Relaxed surfaces of Ag10Te (P-3)

Miller indices refer to the conventional cell with roughly a = 5.0 Å, c = 19.5 Å. A slab's termination, or an adsorbate's site, needn't be the most stable one. Unless it was free, the lattice is the bulk crystal's, which may come from another functional.

A (2-1-13) slab (100 Ag and 10 Te atoms), relaxed in r2SCAN+rVV10:
110
Lattice="8.6234 0 0 4.3117 20.9963 0 0 0 25.855" pbc="T T F"
Te 10.323 11.709 7.196
Ag 2.874 3.226 7.355
Ag 5.76 3.294 7.4
Ag 8.605 3.301 7.409
Ag 8.588 14.02 7.703
Ag 2.925 14.158 7.726
Ag 5.751 14.238 7.697
Ag 2.896 0.53 8.002
Ag 5.767 0.535 7.987
Ag 8.643 0.532 7.982
Ag 4.312 18.788 8.621
Ag 7.196 18.796 8.627
Ag 10.068 18.795 8.616
Te 2.805 7.617 8.746
Ag 8.255 11.046 8.806
Ag 1.425 5.17 8.89
Ag 4.288 5.178 8.888
Ag 7.157 5.197 8.973
Ag 4.297 16.031 9.223
Ag 10.048 16.047 9.2
Ag 7.227 16.052 9.165
Ag 1.451 2.418 9.642
Ag 4.335 2.438 9.648
Ag 2.565 10.564 9.625
Ag 7.199 2.401 9.654
Te 5.776 10.532 9.828
Ag 5.257 7.595 9.923
Ag 4.292 13.115 9.898
Ag 10.033 13.19 9.956
Ag 7.125 13.306 9.967
Ag 5.758 20.639 10.294
Ag 8.643 20.645 10.293
Ag 11.512 20.65 10.296
Ag 5.757 17.843 10.905
Ag 8.617 17.857 10.918
Ag 11.503 17.851 10.917
Ag 1.739 6.895 11.231
Ag 2.911 4.277 11.283
Ag 5.743 4.32 11.295
Ag 8.683 4.282 11.293
Te 7.367 6.816 11.442
Ag 11.488 15.051 11.537
Ag 5.713 15.105 11.587
Ag 8.615 15.081 11.562
Ag 2.893 1.501 11.96
Ag 5.77 1.538 11.976
Ag 8.648 1.54 11.979
Ag 7.189 9.715 12.175
Te 10.099 9.734 12.151
Ag 2.865 12.277 12.217
Ag 5.717 12.263 12.238
Ag 8.577 12.291 12.21
Ag 4.332 19.724 12.606
Ag 7.189 19.732 12.629
Ag 10.062 19.727 12.61
Ag 10.058 16.948 13.226
Ag 4.291 16.956 13.249
Ag 7.184 16.953 13.245
Ag 1.446 3.407 13.638
Ag 4.358 3.392 13.645
Ag 7.218 3.421 13.617
Te 2.836 5.949 13.704
Ag 5.746 5.969 13.68
Ag 4.287 14.144 13.876
Ag 7.165 14.145 13.879
Ag 10.042 14.182 13.895
Ag 1.447 0.633 14.318
Ag 4.32 0.603 14.293
Ag 7.222 0.579 14.268
Te 5.568 8.868 14.413
Ag 2.573 8.789 14.624
Ag 4.253 11.402 14.562
Ag 7.192 11.363 14.56
Ag 10.024 11.407 14.572
Ag 5.744 18.829 14.938
Ag 8.63 18.823 14.937
Ag 11.49 18.837 14.95
Ag 5.735 16.03 15.56
Ag 8.604 16.035 15.562
Ag 11.489 16.041 15.561
Ag 5.81 2.378 15.888
Ag 2.903 2.493 15.899
Ag 7.678 8.088 15.932
Ag 8.643 2.568 15.957
Te 7.159 5.152 16.027
Ag 1.747 5.12 16.23
Ag 8.6 13.245 16.207
Ag 2.861 13.265 16.213
Ag 5.736 13.282 16.201
Ag 4.326 20.649 16.632
Ag 7.199 20.633 16.655
Ag 10.02 20.628 16.69
Ag 5.778 10.486 16.882
Ag 4.68 4.638 17.049
Ag 2.887 10.513 16.965
Ag 8.647 10.506 16.967
Te 10.13 8.067 17.109
Ag 4.311 17.892 17.234
Ag 7.179 17.885 17.239
Ag 10.051 17.884 17.228
Ag 7.168 15.149 17.868
Ag 4.292 15.152 17.873
Ag 10.039 15.154 17.853
Ag 1.387 1.526 18.129
Ag 7.184 1.446 18.158
Ag 4.347 1.664 18.152
Ag 4.33 12.383 18.446
Ag 7.176 12.39 18.455
Ag 10.061 12.457 18.5
Te 2.612 3.975 18.659
